Relaxed structures: Pm-3m ScPd3(100) on Fm-3m TiN(100)

5 cells of ScPd3(100) on 9 of TiN(100), with [02-1] along [011]; the film is strained by +1.2% and +1.2% in the plane and −1.3% along its normal. The learned potential PET-MAD placed the film on the substrate, for up to three pairs of terminations. DFT then relaxed up to 6 Å on each side of the interface, with the rest of the substrate held and the rest of the film rigid, and the same atoms of each slab alone.

The interface (54 N, 45 Pd, 15 Sc and 54 Ti atoms), relaxed in r2SCAN+rVV10:
168
Lattice="8.9787 0 0 0 8.9787 0 0 0 35.84" pbc="T T F"
N 0.001 0 6.604
N 2.994 0 6.604
N 5.987 0 6.604
N 0.001 2.993 6.604
N 2.994 2.993 6.604
N 5.987 2.993 6.604
N 0.001 5.985 6.604
N 2.994 5.985 6.604
N 5.987 5.985 6.604
Ti 1.496 1.494 6.786
Ti 4.489 1.494 6.786
Ti 7.482 1.494 6.786
Ti 1.496 4.487 6.786
Ti 4.489 4.487 6.786
Ti 7.482 4.487 6.786
Ti 1.496 7.48 6.786
Ti 4.489 7.48 6.786
Ti 7.482 7.48 6.786
N 1.496 1.495 8.767
N 4.489 1.495 8.767
N 7.482 1.495 8.767
Ti 2.991 2.991 8.787
Ti 5.984 2.991 8.787
Ti 8.976 2.991 8.787
N 1.496 4.488 8.767
N 4.489 4.488 8.767
N 7.482 4.488 8.767
Ti 2.991 5.984 8.787
Ti 5.984 5.984 8.787
Ti 8.976 5.984 8.787
N 1.496 7.481 8.767
N 4.489 7.481 8.767
N 7.482 7.481 8.767
Ti 2.991 8.977 8.787
Ti 5.984 8.977 8.787
Ti 8.976 8.977 8.787
Ti 1.494 1.496 10.867
Ti 4.487 1.496 10.867
Ti 7.48 1.496 10.867
N -0.001 2.992 10.897
N 2.992 2.992 10.897
N 5.985 2.992 10.897
Ti 1.494 4.489 10.867
Ti 4.487 4.489 10.867
Ti 7.48 4.489 10.867
N -0.001 5.984 10.897
N 2.992 5.984 10.897
N 5.985 5.984 10.897
Ti 1.494 7.482 10.867
Ti 4.487 7.482 10.867
Ti 7.48 7.482 10.867
N -0.001 8.977 10.897
N 2.992 8.977 10.897
N 5.985 8.977 10.897
Ti 2.992 0.002 12.999
Ti 5.991 0.003 12.997
Ti 8.973 0.006 12.997
N 1.495 1.497 12.965
N 4.488 1.495 12.965
N 7.481 1.496 12.95
Ti 2.99 2.99 12.999
Ti 5.989 2.986 12.997
Ti 8.971 2.988 12.997
N 1.492 4.493 12.977
N 4.484 4.487 12.977
N 7.48 4.489 12.965
Ti 2.991 5.985 12.995
Ti 5.987 5.984 12.998
Ti 8.975 5.987 12.999
N 1.499 7.484 12.977
N 4.49 7.478 12.977
N 7.482 7.481 12.965
Ti 7.481 1.496 15.043
N 0.006 0.006 15.13
Ti 1.514 1.503 15.066
Ti 4.468 1.49 15.066
N 2.983 2.994 15.15
N 5.977 2.986 15.13
N 8.97 3 15.13
Ti 1.492 4.506 15.078
Ti 4.47 4.486 15.079
Ti 7.473 4.507 15.066
N -0.001 5.993 15.149
Ti 1.512 7.485 15.078
Ti 4.49 7.464 15.079
Ti 7.487 7.462 15.066
N 2.999 8.977 15.149
N 5.991 8.971 15.13
N 2.991 5.986 15.167
N 5.982 5.977 15.15
N 7.481 1.495 17.09
Ti 3.061 0.007 17.231
Ti 0.024 0.072 17.191
N 1.484 1.502 17.172
N 4.499 1.491 17.173
Ti 5.96 2.916 17.192
Ti 2.921 2.991 17.231
Ti 8.903 3.015 17.192
N 1.478 4.502 17.195
N 4.475 4.473 17.195
N 7.475 4.477 17.172
Ti 5.988 5.913 17.233
Ti 2.989 5.989 17.248
Ti 8.971 6.054 17.229
N 1.507 7.498 17.194
N 4.503 7.47 17.194
N 7.486 7.492 17.172
Ti 6.059 8.952 17.191
Pd 4.005 4.231 19.373
Pd 1.222 4.988 19.376
Pd 4.761 7.015 19.372
Pd 1.978 7.77 19.375
Pd 2.99 1.512 19.536
Pd 7.482 6.009 19.536
Pd 5.654 0.683 19.613
Pd 0.328 2.35 19.623
Pd 6.65 3.345 19.614
Pd 8.316 8.672 19.622
Pd 2.16 3.353 21.422
Pd 5.642 5.172 21.421
Sc 2.992 6.003 21.357
Pd 0.342 6.838 21.422
Pd 3.826 8.653 21.421
Sc 1.217 0.556 21.479
Pd 7.478 1.518 21.459
Sc 4.769 2.474 21.476
Sc 8.439 4.231 21.478
Sc 6.521 7.782 21.477
Pd 5.669 0.623 23.373
Pd 2.992 1.515 23.383
Pd 0.314 2.408 23.372
Pd 6.588 3.328 23.373
Pd 3.897 4.223 23.394
Pd 1.21 5.1 23.394
Pd 7.481 6.005 23.383
Pd 4.773 6.909 23.394
Pd 2.088 7.786 23.394
Pd 8.373 8.683 23.372
Sc 1.196 0.616 25.301
Pd 7.481 1.517 25.326
Sc 4.788 2.412 25.301
Pd 2.094 3.312 25.326
Sc 8.379 4.207 25.301
Pd 5.685 5.108 25.326
Sc 2.992 6.003 25.301
Pd 0.298 6.904 25.326
Sc 6.583 7.799 25.301
Pd 3.89 8.7 25.326
Pd 5.686 0.616 27.296
Pd 2.992 1.515 27.296
Pd 0.298 2.412 27.296
Pd 6.583 3.311 27.296
Pd 3.89 4.208 27.296
Pd 1.196 5.107 27.296
Pd 7.481 6.003 27.296
Pd 4.788 6.902 27.296
Pd 2.094 7.799 27.296
Pd 8.379 8.698 27.296
Sc 1.197 0.615 29.171
Pd 7.478 1.513 29.187
Sc 4.788 2.41 29.171
Pd 2.091 3.309 29.187
Sc 8.38 4.206 29.171
Pd 5.683 5.105 29.187
Sc 2.993 6.002 29.171
Pd 0.295 6.901 29.187
Sc 6.584 7.797 29.171
Pd 3.887 8.696 29.187

The strained slab of Pm-3m ScPd3(100) alone (45 Pd and 15 Sc atoms), relaxed in r2SCAN+rVV10:
60
Lattice="8.9787 0 0 0 8.9787 0 0 0 23.04" pbc="T T F"
Pd 5.685 0.616 6.717
Pd 2.991 1.514 6.717
Pd 0.297 2.412 6.717
Pd 6.583 3.309 6.717
Pd 3.889 4.207 6.717
Pd 1.195 5.105 6.717
Pd 7.48 6.003 6.717
Pd 4.787 6.901 6.717
Pd 2.093 7.799 6.717
Pd 8.378 8.697 6.717
Sc 1.195 0.616 8.548
Sc 4.787 2.411 8.548
Sc 8.378 4.207 8.548
Sc 2.991 6.003 8.548
Sc 6.583 7.798 8.548
Pd 7.481 1.514 8.61
Pd 2.093 3.309 8.61
Pd 5.685 5.105 8.61
Pd 0.298 6.901 8.61
Pd 3.889 8.697 8.61
Pd 5.685 0.616 10.542
Pd 2.991 1.514 10.541
Pd 0.297 2.411 10.542
Pd 6.582 3.31 10.541
Pd 3.889 4.207 10.542
Pd 1.195 5.106 10.541
Pd 7.481 6.003 10.542
Pd 4.787 6.901 10.541
Pd 2.093 7.798 10.542
Pd 8.378 8.697 10.541
Sc 1.196 0.614 12.442
Sc 4.787 2.41 12.442
Sc 8.379 4.206 12.442
Sc 2.991 6.002 12.442
Sc 6.583 7.797 12.442
Pd 7.481 1.515 12.466
Pd 2.094 3.311 12.466
Pd 5.685 5.106 12.466
Pd 0.298 6.902 12.466
Pd 3.889 8.698 12.466
Pd 5.685 0.615 14.436
Pd 2.991 1.514 14.436
Pd 0.298 2.41 14.436
Pd 6.583 3.309 14.436
Pd 3.889 4.206 14.436
Pd 1.196 5.105 14.436
Pd 7.481 6.002 14.436
Pd 4.787 6.901 14.436
Pd 2.094 7.798 14.436
Pd 8.379 8.696 14.436
Sc 1.196 0.613 16.312
Pd 7.478 1.512 16.327
Sc 4.788 2.408 16.312
Pd 2.091 3.307 16.327
Sc 8.379 4.204 16.312
Pd 5.682 5.103 16.327
Sc 2.992 6 16.312
Pd 0.295 6.899 16.327
Sc 6.583 7.796 16.312
Pd 3.886 8.695 16.327

The interface (54 N, 45 Pd, 15 Sc and 54 Ti atoms), relaxed in r2SCAN+rVV10:
168
Lattice="8.9787 0 0 0 8.9787 0 0 0 35.84" pbc="T T F"
N 0.001 0 6.625
N 2.994 0 6.625
N 5.987 0 6.625
N 0.001 2.993 6.625
N 2.994 2.993 6.625
N 5.987 2.993 6.625
N 0.001 5.985 6.625
N 2.994 5.985 6.625
N 5.987 5.985 6.625
Ti 1.496 1.494 6.807
Ti 4.489 1.494 6.807
Ti 7.482 1.494 6.807
Ti 1.496 4.487 6.807
Ti 4.489 4.487 6.807
Ti 7.482 4.487 6.807
Ti 1.496 7.48 6.807
Ti 4.489 7.48 6.807
Ti 7.482 7.48 6.807
N 1.496 1.495 8.788
N 4.489 1.495 8.788
N 7.482 1.495 8.788
Ti 2.991 2.991 8.808
Ti 5.984 2.991 8.808
Ti 8.976 2.991 8.808
N 1.496 4.488 8.788
N 4.489 4.488 8.788
N 7.482 4.488 8.788
Ti 2.991 5.984 8.808
Ti 5.984 5.984 8.808
Ti 8.976 5.984 8.808
N 1.496 7.481 8.788
N 4.489 7.481 8.788
N 7.482 7.481 8.788
Ti 2.991 8.977 8.808
Ti 5.984 8.977 8.808
Ti 8.976 8.977 8.808
Ti 1.494 1.496 10.888
Ti 4.487 1.496 10.888
Ti 7.48 1.496 10.888
N -0.001 2.992 10.918
N 2.992 2.992 10.918
N 5.985 2.992 10.918
Ti 1.494 4.489 10.888
Ti 4.487 4.489 10.888
Ti 7.48 4.489 10.888
N -0.001 5.984 10.918
N 2.992 5.984 10.918
N 5.985 5.984 10.918
Ti 1.494 7.482 10.888
Ti 4.487 7.482 10.888
Ti 7.48 7.482 10.888
N -0.001 8.977 10.918
N 2.992 8.977 10.918
N 5.985 8.977 10.918
Ti 2.991 0.001 13.02
Ti 5.983 0.009 13.02
N 1.492 1.494 12.988
N 4.484 1.499 12.988
N 7.479 1.494 12.984
Ti 2.983 2.992 13.02
Ti 5.982 2.998 13.016
Ti 8.973 2.992 13.015
N 1.498 4.489 12.985
N 4.484 4.491 12.985
N 7.48 4.491 12.984
Ti 0 5.983 13.016
Ti 3 5.987 13.021
Ti 5.987 5.988 13.016
N 1.498 7.481 12.989
N 4.489 7.486 12.989
N 7.481 7.486 12.985
Ti 0 8.971 13.021
N 5.999 0.021 15.116
Ti 1.498 1.448 15.097
Ti 4.44 1.493 15.096
Ti 7.475 1.543 15.056
N 0.003 2.981 15.131
N 2.971 3.008 15.116
N 5.971 2.99 15.13
Ti 1.449 4.485 15.057
Ti 4.533 4.497 15.058
Ti 7.48 4.492 15.082
N 0.012 5.991 15.132
N 3.011 5.971 15.118
N 5.98 6.001 15.132
Ti 7.487 7.438 15.058
Ti 1.544 7.487 15.1
Ti 4.483 7.53 15.098
N 8.963 8.96 15.118
N 2.992 0.001 15.179
Ti 5.997 0.075 17.098
Ti 2.919 3.001 17.097
Ti 5.946 3.03 17.137
Ti 8.943 2.959 17.137
Ti 0.037 5.954 17.14
Ti 3.062 5.969 17.102
Ti 6.018 6.028 17.14
Ti 8.965 8.912 17.101
N 7.48 1.491 17.238
N 1.503 4.488 17.236
N 4.479 4.49 17.244
N 7.482 7.493 17.241
Ti 2.994 0.003 17.311
N 1.418 1.459 17.297
N 4.449 1.575 17.294
N 7.481 4.493 17.333
N 1.537 7.406 17.3
N 4.565 7.526 17.297
Pd 6.878 1.588 19.376
Pd 1.423 3.912 19.37
Pd 4.577 5.122 19.387
Pd 8.088 7.414 19.38
Sc 0.666 1.2 19.641
Sc 4.175 2.362 19.65
Sc 7.485 4.501 19.593
Sc 1.812 6.677 19.638
Sc 5.33 7.815 19.647
Pd 2.999 0.023 19.944
Pd 8.433 2.753 21.445
Pd 0.261 5.457 21.443
Pd 6.538 6.261 21.448
Pd 7.486 0.018 21.522
Pd 5.733 3.562 21.45
Pd 2.994 4.511 21.522
Pd 4.929 0.877 21.582
Pd 2.14 1.952 21.582
Pd 3.851 7.069 21.584
Pd 1.067 8.145 21.584
Pd 2.997 0.021 23.439
Sc 0.289 0.948 23.522
Pd 6.632 1.837 23.479
Sc 3.924 2.728 23.522
Pd 1.177 3.655 23.477
Sc 7.487 4.51 23.488
Pd 4.814 5.364 23.479
Sc 2.067 6.292 23.522
Pd 8.341 7.18 23.478
Sc 5.703 8.07 23.521
Pd 7.485 0.019 25.405
Pd 4.792 0.919 25.405
Pd 2.098 1.815 25.405
Pd 8.384 2.715 25.405
Pd 5.689 3.611 25.405
Pd 2.996 4.511 25.405
Pd 0.302 5.407 25.405
Pd 6.588 6.306 25.405
Pd 3.893 7.202 25.405
Pd 1.201 8.102 25.405
Pd 2.997 0.021 27.336
Pd 6.588 1.817 27.336
Pd 1.201 3.612 27.336
Pd 4.792 5.408 27.336
Pd 8.384 7.204 27.336
Sc 0.305 0.918 27.413
Sc 3.897 2.714 27.413
Sc 7.488 4.509 27.413
Sc 2.101 6.305 27.413
Sc 5.692 8.101 27.413
Pd 7.485 0.019 29.232
Pd 4.793 0.917 29.232
Pd 2.098 1.815 29.232
Pd 8.385 2.713 29.232
Pd 5.689 3.611 29.232
Pd 2.998 4.509 29.232
Pd 0.302 5.406 29.232
Pd 6.589 6.304 29.232
Pd 3.894 7.202 29.232
Pd 1.202 8.1 29.232

The strained slab of Pm-3m ScPd3(100) alone (45 Pd and 15 Sc atoms), relaxed in r2SCAN+rVV10:
60
Lattice="8.9787 0 0 0 8.9787 0 0 0 23.04" pbc="T T F"
Pd 2.999 0.037 6.705
Pd 6.59 1.833 6.705
Pd 1.203 3.629 6.705
Pd 4.795 5.425 6.705
Pd 8.386 7.22 6.705
Sc 0.306 0.935 6.79
Sc 3.897 2.731 6.79
Sc 7.489 4.527 6.79
Sc 2.101 6.322 6.79
Sc 5.693 8.118 6.79
Pd 7.488 0.037 8.596
Pd 4.795 0.935 8.596
Pd 2.101 1.833 8.596
Pd 8.386 2.731 8.596
Pd 5.693 3.629 8.596
Pd 2.999 4.527 8.596
Pd 0.305 5.425 8.596
Pd 6.59 6.322 8.596
Pd 3.897 7.22 8.596
Pd 1.203 8.118 8.596
Pd 2.999 0.037 10.568
Sc 0.305 0.935 10.617
Pd 6.591 1.833 10.568
Sc 3.897 2.731 10.617
Pd 1.203 3.629 10.568
Sc 7.488 4.527 10.617
Pd 4.795 5.425 10.568
Sc 2.101 6.322 10.617
Pd 8.386 7.22 10.568
Sc 5.692 8.118 10.617
Pd 7.488 0.037 12.501
Pd 4.795 0.936 12.501
Pd 2.1 1.832 12.501
Pd 8.386 2.732 12.501
Pd 5.692 3.628 12.501
Pd 2.999 4.528 12.501
Pd 0.305 5.424 12.501
Pd 6.59 6.324 12.501
Pd 3.896 7.22 12.501
Pd 1.203 8.119 12.501
Pd 2.999 0.038 14.431
Pd 6.591 1.834 14.431
Pd 1.203 3.629 14.431
Pd 4.795 5.425 14.431
Pd 8.386 7.221 14.431
Sc 0.308 0.935 14.508
Sc 3.899 2.731 14.508
Sc 7.491 4.527 14.508
Sc 2.103 6.322 14.508
Sc 5.695 8.118 14.508
Pd 7.488 0.036 16.327
Pd 4.796 0.934 16.327
Pd 2.1 1.832 16.327
Pd 8.388 2.73 16.327
Pd 5.692 3.628 16.327
Pd 3 4.526 16.327
Pd 0.305 5.423 16.327
Pd 6.592 6.322 16.327
Pd 3.896 7.219 16.327
Pd 1.205 8.117 16.327
